Relaxed surfaces of ScRh2Sn (I4/mmm)

Miller indices refer to the conventional cell with roughly a = 4.4 Å, c = 7.0 Å. A slab's termination, or an adsorbate's site, needn't be the most stable one. Unless it was free, the lattice is the bulk crystal's, which may come from another functional.

A (112) slab (8 Rh, 4 Sc and 4 Sn atoms), relaxed in r2SCAN:
16
Lattice="4.6396 0 0 0 6.1346 0 0 0 21.8041" pbc="T T F"
Sn 0.439 3.067 7.326
Sc 0.438 0 7.463
Rh 2.758 1.621 7.654
Rh 2.758 4.513 7.654
Rh 0.438 1.537 9.732
Rh 0.438 4.597 9.732
Sn 2.758 0 9.753
Sc 2.758 3.067 9.778
Sc 0.438 0 12.026
Rh 2.758 1.53 12.072
Sn 0.438 3.067 12.051
Rh 2.758 4.605 12.072
Rh 0.437 1.446 14.15
Rh 0.437 4.689 14.15
Sc 2.757 3.067 14.341
Sn 2.757 0 14.478

A (112) slab with H2O added as an adsorbate (2 H, 1 O, 16 Rh, 8 Sc and 8 Sn atoms), relaxed in r2SCAN with the first 16 atoms held:
35
Lattice="4.6396 6.1346 0 -4.6396 6.1346 0 0 0 21.8041" pbc="T T F"
Sn 0.439 3.067 6.076
Sn 0.439 9.202 6.076
Sc -4.201 6.135 6.213
Sc 0.438 6.135 6.213
Rh -1.881 4.513 6.404
Rh 2.758 4.513 6.404
Rh -1.881 7.756 6.404
Rh 2.758 7.756 6.404
Rh 0.438 1.537 8.482
Sc -1.882 3.067 8.528
Rh 0.438 4.597 8.482
Sn -1.882 6.135 8.503
Sn 2.758 6.135 8.503
Rh 0.438 7.672 8.482
Sc -1.882 9.202 8.528
Rh 0.438 10.732 8.482
Sn 0.463 3.067 10.809
Rh -1.869 4.599 10.816
Rh 2.765 4.606 10.82
Sc -4.194 6.131 10.769
Sc 0.446 6.138 10.77
Rh -1.874 7.662 10.819
Rh 2.77 7.67 10.816
Sn 0.432 9.202 10.801
Rh 0.45 1.436 12.9
Rh 0.45 4.698 12.901
Rh 0.449 7.582 12.898
Rh 0.45 10.822 12.897
Sc -1.872 3.067 13.075
Sn -1.868 6.126 13.203
Sn 2.772 6.143 13.202
Sc -1.846 9.201 13.212
H 1.564 2.306 15.408
O 2.163 3.073 15.382
H 1.568 3.844 15.396

A (112) slab with NH3 added as an adsorbate (3 H, 1 N, 16 Rh, 8 Sc and 8 Sn atoms), relaxed in r2SCAN with the first 16 atoms held:
36
Lattice="4.6396 6.1346 0 -4.6396 6.1346 0 0 0 21.8041" pbc="T T F"
Sn 0.439 3.067 6.076
Sn 0.439 9.202 6.076
Sc -4.201 6.135 6.213
Sc 0.438 6.135 6.213
Rh -1.881 4.513 6.404
Rh 2.758 4.513 6.404
Rh -1.881 7.756 6.404
Rh 2.758 7.756 6.404
Rh 0.438 1.537 8.482
Sc -1.882 3.067 8.528
Rh 0.438 4.597 8.482
Sn -1.882 6.135 8.503
Sn 2.758 6.135 8.503
Rh 0.438 7.672 8.482
Sc -1.882 9.202 8.528
Rh 0.438 10.732 8.482
Sn 0.421 3.067 10.806
Rh -1.883 4.609 10.815
Rh 2.757 4.599 10.814
Sc -4.203 6.134 10.771
Sc 0.437 6.135 10.771
Rh -1.883 7.67 10.814
Rh 2.757 7.66 10.815
Sn 0.454 9.202 10.806
Rh 0.434 1.443 12.9
Rh 0.434 4.692 12.9
Rh 0.439 7.579 12.902
Rh 0.439 10.825 12.902
Sc -1.884 9.202 13.065
Sc -1.883 3.067 13.215
Sn -1.884 6.145 13.196
Sn 2.756 6.125 13.196
N -1.889 3.081 15.532
H -1.499 2.224 15.909
H -1.345 3.861 15.886
H 1.798 9.311 15.869
